Relaxed crystal structures

LaYCu2Se4 (P3m1), relaxed in r2SCAN:
{"group": "P3m1", "cell": {"a": 4.164, "c": 12.948}, "sites": [["Y", "1a", 0, 0, 0], ["Se", "1b", "1/3", "2/3", 0.114], ["Cu", "1b", "1/3", "2/3", 0.302], ["Se", "1c", "2/3", "1/3", 0.3523], ["La", "1a", 0, 0, 0.4985], ["Se", "1b", "1/3", "2/3", 0.6268], ["Cu", "1b", "1/3", "2/3", 0.8137], ["Se", "1c", "2/3", "1/3", 0.8667]]}

Cu2CdHfSe4 (I-42m), relaxed in r2SCAN:
{"group": "I-42m", "cell": {"a": 5.85, "c": 11.38}, "sites": [["Cu", "4d", 0, 0.5, 0.25], ["Cd", "2a", 0, 0, 0], ["Hf", "2b", 0, 0, 0.5], ["Se", "8i", 0.2592, 0.2592, 0.137]]}

Cu2HfZrSe4 (Fmm2), relaxed in r2SCAN:
{"group": "Fmm2", "cell": {"a": 7.685, "b": 8.347, "c": 11.985}, "sites": [["Cu", "8b", 0.25, 0.25, 0], ["Hf", "4a", 0, 0, 0.2447], ["Zr", "4a", 0, 0, 0.7541], ["Se", "8c", 0, 0.2411, 0.3755], ["Se", "8d", 0.2499, 0, 0.6012]]}

Cu2HfZrSe4 (P3m1), relaxed in r2SCAN:
{"group": "P3m1", "cell": {"a": 3.83, "c": 13.052}, "sites": [["Zr", "1a", 0, 0, 0], ["Se", "1b", "1/3", "2/3", 0.1198], ["Cu", "1b", "1/3", "2/3", 0.3006], ["Se", "1c", "2/3", "1/3", 0.3728], ["Hf", "1a", 0, 0, 0.5013], ["Se", "1b", "1/3", "2/3", 0.6174], ["Cu", "1b", "1/3", "2/3", 0.8014], ["Se", "1c", "2/3", "1/3", 0.8671]]}

LaBiCu2Se4 (P3m1), relaxed in r2SCAN:
{"group": "P3m1", "cell": {"a": 4.195, "c": 13.154}, "sites": [["Bi", "1a", 0, 0, 0], ["Se", "1b", "1/3", "2/3", 0.119], ["Cu", "1b", "1/3", "2/3", 0.3039], ["Se", "1c", "2/3", "1/3", 0.3511], ["La", "1a", 0, 0, 0.4964], ["Se", "1b", "1/3", "2/3", 0.6199], ["Cu", "1b", "1/3", "2/3", 0.8039], ["Se", "1c", "2/3", "1/3", 0.8556]]}
